Relaxed structures from a DFT study of the aqueous half-reaction [MoCl3(OH)2(H2O)]⁻ + H⁺ + e⁻ ⇌ [MoCl3(OH)(H2O)2]⁻

They can include metastable forms and fragments. Learned potentials proposed many of the starting structures.

A dissolved species (3 Cl, 4 H, 1 Mo and 3 O atoms, charge -1, triplet), relaxed in B3LYP-D4 in a continuum of water:
11
pbc="F F F"
Mo -0.293 -0.229 0.289
Cl 0.228 -2.542 -0.313
Cl 1.256 -0.284 2.165
Cl -0.879 2.106 0.781
O -0.87 0.086 -1.524
O 1.685 0.442 -0.683
O -1.86 -0.811 1.201
H -1.165 1 -1.686
H 1.787 0.166 -1.609
H 2.497 0.165 -0.226
H -2.385 -0.098 1.606

A dissolved species (3 Cl, 2 H, 1 Mo and 2 O atoms, charge -1, triplet), relaxed in B3LYP-D4 in a continuum of water:
8
pbc="F F F"
Mo -0.275 -0.185 0.129
Cl -1.839 0.087 1.844
Cl 0.813 1.94 0.697
Cl -1.247 -2.311 -0.542
O -0.617 0.521 -1.6
O 1.386 -1.047 0.452
H -0.317 1.44 -1.722
H 2.096 -0.445 0.742

A dissolved species (3 Cl, 4 H, 1 Mo and 3 O atoms, charge -1, triplet), relaxed in B3LYP-D4 in a continuum of water:
11
pbc="F F F"
Mo 0.038 -0.068 0.464
Cl 2.224 0.957 0.869
Cl -2.087 -1.204 0.006
Cl -1.111 1.989 1.075
O 0.896 -1.335 -0.71
O 0.112 -0.873 2.187
O -0.145 1.031 -1.554
H 0.277 -1.973 -1.106
H 0.908 -0.654 2.703
H -0.863 1.683 -1.611
H -0.249 0.446 -2.324

A dissolved species (3 Cl, 4 H, 1 Mo and 3 O atoms, charge -1, triplet), relaxed in B3LYP-D4 in a continuum of water:
11
pbc="F F F"
Mo 0.421 0.408 -0.277
Cl 1.67 1.959 -1.532
Cl 2.293 -0.016 1.229
Cl -1.553 0.729 -1.717
O 0.762 -1.249 -1.242
O -0.437 1.562 1.036
O -0.779 -1.097 0.944
H 0.175 -1.416 -1.998
H -1.27 1.97 0.747
H -0.407 -1.994 0.93
H -0.874 -0.857 1.881

A dissolved species (3 Cl, 1 Mo and 1 O atoms, charge -1, triplet), relaxed in B3LYP-D4 in a continuum of water:
5
pbc="F F F"
Mo -0.154 -0.144 0.202
Cl 0.391 2.104 0.731
Cl -1.16 0.082 -1.936
Cl 1.965 -1.048 -0.367
O -1.042 -0.993 1.37

A dissolved species (3 Cl, 4 H, 1 Mo and 3 O atoms, charge -1, singlet), relaxed in B3LYP-D4 in a continuum of water:
11
pbc="F F F"
Mo -0.589 -0.767 0.127
Cl -2.195 1.049 -0.34
Cl -0.953 -1.717 -2.108
Cl 1.643 -1.816 0.242
O -1.515 -1.815 1.059
O 0.116 0.518 1.714
O 0.794 0.83 -1.081
H 1.061 0.522 1.946
H 1.529 0.415 -1.561
H -0.194 1.44 1.747
H 0.302 1.34 -1.746

A dissolved species (3 Cl, 2 H, 1 Mo and 2 O atoms, charge -1, singlet), relaxed in B3LYP-D4 in a continuum of water:
8
pbc="F F F"
Mo 0.669 -0.25 -0.092
Cl 0.444 -0.153 2.326
Cl 0.359 1.179 -2.031
Cl 2.89 0.709 0.158
O -1.451 -0.074 0.008
O 0.964 -1.824 -0.581
H -1.92 -0.028 0.86
H -1.955 0.44 -0.648

A dissolved species (3 Cl, 4 H, 1 Mo and 3 O atoms, charge -1, singlet), relaxed in B3LYP-D4 in a continuum of water:
11
pbc="F F F"
Mo 0.398 -0.654 -0.71
Cl 2.254 0.951 -0.434
Cl -1.648 -1.866 -0.046
Cl 1.796 -2.472 0.153
O 0.459 -0.968 -2.36
O 0.156 0.004 1.608
O -0.879 1.101 -0.862
H 0.497 0.888 1.818
H -0.754 -0.018 1.945
H -0.505 1.969 -0.63
H -1.774 1.065 -0.481

A dissolved species (3 Cl, 2 H, 1 Mo and 2 O atoms, charge -1, singlet), relaxed in B3LYP-D4 in a continuum of water:
8
pbc="F F F"
Mo 0.115 -0.457 -0.546
Cl 2.02 1.049 -0.699
Cl -1.098 -1.825 1.059
Cl 1.663 -2.308 -0.832
O -0.64 1.106 0.682
O -0.746 -0.398 -1.981
H -0.123 1.914 0.855
H -1.191 0.92 1.463

A dissolved species with 12 outer waters (3 Cl, 28 H, 1 Mo and 15 O atoms, charge -1, triplet), relaxed in B3LYP-D4 in a continuum of water:
47
pbc="F F F"
Mo -0.795 -0.468 0.04
Cl -1.311 -2.769 -0.585
Cl 0.413 -1.241 2.08
Cl -0.191 1.865 0.541
O -1.363 0.087 -1.734
O 1.178 -0.654 -0.861
O -2.437 -0.364 0.982
H -1.26 1.035 -1.921
H 1.387 -1.462 -1.414
H 2.028 -0.321 -0.436
H -2.732 0.454 1.476
O 1.516 -2.656 -2.561
H 0.79 -2.28 -3.124
H 1.126 -3.446 -2.154
O 2.758 0.97 2.701
H 1.901 0.513 2.602
H 3.335 0.291 3.123
O 4.276 -1.189 3.617
H 4.051 -1.692 2.798
H 5.236 -1.063 3.578
O -4.728 -1.796 1.001
H -4.969 -2.018 0.089
H -3.84 -1.359 0.934
O -0.513 -1.391 -3.888
H -0.135 -0.745 -4.503
H -0.851 -0.848 -3.132
O -3.583 1.733 2.219
H -4.493 1.355 2.174
H -3.53 2.385 1.486
O -2.986 3.384 0.027
H -3.409 3.043 -0.776
H -2.098 2.972 0.03
O -6.014 0.39 2.071
H -5.648 -0.422 1.637
H -6.629 0.766 1.423
O 3.439 0.254 0.123
H 3.644 1.003 -0.49
H 3.255 0.649 1.01
O 1.469 1.298 -2.938
H 1.228 0.633 -2.259
H 0.723 1.916 -2.952
O 3.383 -2.351 1.24
H 2.434 -2.216 1.433
H 3.601 -1.575 0.686
O 3.774 2.22 -1.762
H 2.929 1.999 -2.228
H 3.64 3.11 -1.403

A dissolved species with 12 outer waters (3 Cl, 28 H, 1 Mo and 15 O atoms, charge -1, triplet), relaxed in B3LYP-D4 in a continuum of water:
47
pbc="F F F"
Mo -1.28 0.273 1.344
Cl -1.11 -2.148 0.91
Cl 0.433 0.1 3.084
Cl -1.512 2.68 1.765
O -2.161 0.442 -0.363
O 0.521 0.637 0.114
O -2.75 -0.049 2.531
H -2.235 1.353 -0.762
H 0.421 0.527 -0.879
H 1.401 0.207 0.327
H -3.17 0.732 2.933
O 1.555 3.198 0.232
H 0.943 3.764 0.729
H 1.112 2.318 0.223
O 2.846 -1.096 -2.196
H 3.028 -0.72 -1.309
H 2.657 -2.044 -2
O 2.268 -3.686 -1.357
H 2.214 -3.485 -0.394
H 3.011 -4.302 -1.444
O 3.128 1.861 2.249
H 2.712 2.449 1.582
H 2.362 1.502 2.735
O 1.996 -2.823 1.28
H 2.186 -3.376 2.054
H 1.037 -2.621 1.332
O 2.949 -0.349 0.528
H 2.781 -1.199 0.992
H 3.23 0.316 1.194
O -2.233 2.947 -1.414
H -2.155 3.366 -0.54
H -1.329 3.042 -1.81
O -1.804 -1.116 -2.585
H -2.008 -0.621 -1.753
H -2.445 -0.787 -3.233
O -3.083 -2.534 3.697
H -2.515 -3.047 3.101
H -3.021 -1.623 3.33
O 0.325 3.078 -2.433
H 0.452 2.11 -2.557
H 0.829 3.279 -1.619
O 0.534 0.311 -2.52
H -0.243 -0.269 -2.701
H 1.344 -0.261 -2.523
O -4.729 -0.683 -0.408
H -3.828 -0.294 -0.369
H -4.664 -1.36 -1.097

A dissolved species with 12 outer waters (3 Cl, 28 H, 1 Mo and 15 O atoms, charge -1, singlet), relaxed in B3LYP-D4 in a continuum of water:
47
pbc="F F F"
Mo 1.958 0.029 0.762
Cl 1.117 0.14 3.104
Cl 2.46 2.51 0.857
Cl 1.07 -2.303 0.503
O 3.544 -0.442 1.053
O -0.139 0.731 0.268
O 2.041 0.096 -1.387
H 1.407 -0.494 -1.894
H -0.674 1.246 0.92
H 2.049 0.99 -1.821
H -0.726 0.47 -0.485
O 0.302 -1.564 -2.508
H -0.537 -1.084 -2.314
H 0.403 -2.169 -1.748
O -1.677 -1.531 3.498
H -1.773 -2.13 2.722
H -0.805 -1.107 3.369
O 4.621 -0.754 -2.199
H 3.712 -0.565 -1.88
H 4.496 -1.328 -2.969
O -3.613 -0.981 0.113
H -4.54 -1.171 -0.095
H -3.617 -0.424 0.942
O -3.42 0.36 2.436
H -2.816 1.124 2.327
H -2.854 -0.304 2.901
O 0.018 4.455 1.582
H -0.319 4.856 0.766
H 0.796 3.929 1.3
O -1.978 -2.967 1.112
H -1.074 -2.727 0.819
H -2.576 -2.309 0.682
O -1.841 -0.044 -1.685
H -2.218 0.657 -2.239
H -2.58 -0.373 -1.109
O 2.311 2.623 -2.25
H 1.59 3.108 -2.681
H 2.319 2.925 -1.315
O -1.292 2.156 2.278
H -0.935 3.054 2.068
H -0.622 1.75 2.86
O -2.622 -5.513 0.244
H -2.532 -5.5 -0.721
H -2.384 -4.598 0.528
O 4.961 1.928 -3.063
H 4.922 0.983 -2.799
H 4.067 2.261 -2.851

A dissolved species with 12 outer waters (3 Cl, 28 H, 1 Mo and 15 O atoms, charge -1, singlet), relaxed in B3LYP-D4 in a continuum of water:
47
pbc="F F F"
Mo -0.769 -0.615 1.102
Cl -2.455 -1.257 2.752
Cl -0.508 1.556 2.262
Cl -1.643 -2.427 -0.35
O 0.643 -1.366 1.677
O -2.459 0.642 0.069
O 0.262 0.243 -0.599
H 0.237 -0.302 -1.427
H -2.08 1.485 -0.261
H -0.061 1.144 -0.865
H -2.873 0.238 -0.748
O 2.61 -2.393 -2.226
H 2.48 -2.73 -1.304
H 3.243 -1.664 -2.141
O 0.154 -1.372 -2.767
H -0.445 -1.962 -2.266
H 1.061 -1.762 -2.654
O 2.103 -3.384 0.286
H 1.587 -2.726 0.793
H 2.913 -3.51 0.803
O -4.682 1.472 1.605
H -3.894 1.16 1.108
H -5.08 2.14 1.028
O 1.387 3.936 -1.233
H 1.77 3.407 -0.486
H 1.987 3.791 -1.98
O -0.93 2.501 -1.439
H -0.144 3.102 -1.47
H -1.045 2.123 -2.338
O 2.237 2.524 0.951
H 2.656 1.641 0.831
H 1.375 2.307 1.367
O -1.342 0.805 -3.638
H -0.707 0.068 -3.493
H -1.379 0.939 -4.597
O 1.907 -1.206 4.183
H 2.27 -2.076 4.407
H 1.543 -1.314 3.28
O 3.206 -0.109 0.835
H 3.322 -0.417 -0.077
H 2.382 -0.541 1.13
O -3.434 -0.347 -2.217
H -3.135 -1.266 -2.109
H -2.766 0.058 -2.821
O -0.607 -0.771 5.394
H -1.19 -0.844 4.613
H 0.293 -0.921 5.03
